Relaxed structures: Li4Sc3InTe8

In Li4Sc3InTe8, every In atom was replaced by Y or Lu. Each began in the structure of Li4Sc3InTe8, and the atoms and the lattice relaxed within its symmetry.

Li4Sc3InTe8 (C2/m), relaxed in optB88-vdW (CP2K):
{"group": "C2/m", "cell": {"a": 13.723, "b": 8.449, "c": 9.978, "beta": 133.15}, "sites": [["In", "2c", 0, 0, 0.5], ["Li", "4e", 0.25, 0.25, 0], ["Li", "4i", 0.2432, 0, 0.4954], ["Sc", "2d", 0, 0.5, 0.5], ["Sc", "4g", 0, 0.2454, 0], ["Te", "4i", 0.1972, 0.5, 0.1571], ["Te", "4i", 0.2046, 0, 0.1657], ["Te", "8j", 0.0382, 0.2583, 0.331]]}

Li4YSc3Te8 (C2/m), relaxed in PBEsol (our DFT code):
{"group": "C2/m", "cell": {"a": 13.646, "b": 8.258, "c": 9.916, "beta": 133.44}, "sites": [["Li", "4e", 0.25, 0.25, 0], ["Li", "4i", 0.2483, 0.5, 0.4966], ["Sc", "2d", 0, 0.5, 0.5], ["Sc", "4g", 0, 0.2516, 0], ["Te", "4i", 0.0395, 0.5, 0.8341], ["Te", "4i", 0.0397, 0, 0.8401], ["Te", "8j", 0.2103, 0.2582, 0.6689], ["Y", "2c", 0, 0, 0.5]]}

Li4YSc3Te8 (C2/m), relaxed in r2SCAN (our DFT code):
{"group": "C2/m", "cell": {"a": 13.875, "b": 8.403, "c": 10.051, "beta": 133.59}, "sites": [["Li", "4e", 0.25, 0.25, 0], ["Li", "4i", 0.2485, 0.5, 0.4992], ["Sc", "2d", 0, 0.5, 0.5], ["Sc", "4g", 0, 0.2506, 0], ["Te", "4i", 0.0369, 0.5, 0.8336], ["Te", "4i", 0.0378, 0, 0.8391], ["Te", "8j", 0.2085, 0.2578, 0.6696], ["Y", "2c", 0, 0, 0.5]]}

Li4YSc3Te8 (C2/m), relaxed in optB88-vdW (CP2K):
{"group": "C2/m", "cell": {"a": 13.856, "b": 8.404, "c": 10.056, "beta": 133.48}, "sites": [["Li", "4e", 0.25, 0.25, 0], ["Li", "4i", 0.2485, 0.5, 0.4982], ["Sc", "2d", 0, 0.5, 0.5], ["Sc", "4g", 0, 0.251, 0], ["Te", "4i", 0.0384, 0.5, 0.8343], ["Te", "4i", 0.0392, 0, 0.84], ["Te", "8j", 0.2092, 0.2576, 0.6687], ["Y", "2c", 0, 0, 0.5]]}

Li4LuSc3Te8 (C2/m), relaxed in PBEsol (our DFT code):
{"group": "C2/m", "cell": {"a": 13.574, "b": 8.228, "c": 9.875, "beta": 133.36}, "sites": [["Li", "4e", 0.25, 0.25, 0], ["Li", "4i", 0.249, 0.5, 0.4976], ["Lu", "2c", 0, 0, 0.5], ["Sc", "2d", 0, 0.5, 0.5], ["Sc", "4g", 0, 0.2512, 0], ["Te", "4i", 0.0395, 0.5, 0.834], ["Te", "4i", 0.0396, 0, 0.8375], ["Te", "8j", 0.2085, 0.2552, 0.668]]}

Li4LuSc3Te8 (C2/m), relaxed in r2SCAN (our DFT code):
{"group": "C2/m", "cell": {"a": 13.8, "b": 8.367, "c": 10.007, "beta": 133.52}, "sites": [["Li", "4e", 0.25, 0.25, 0], ["Li", "4i", 0.2491, 0.5, 0.4993], ["Lu", "2c", 0, 0, 0.5], ["Sc", "2d", 0, 0.5, 0.5], ["Sc", "4g", 0, 0.2505, 0], ["Te", "4i", 0.0371, 0.5, 0.8335], ["Te", "4i", 0.0376, 0, 0.8365], ["Te", "8j", 0.2068, 0.2548, 0.6686]]}
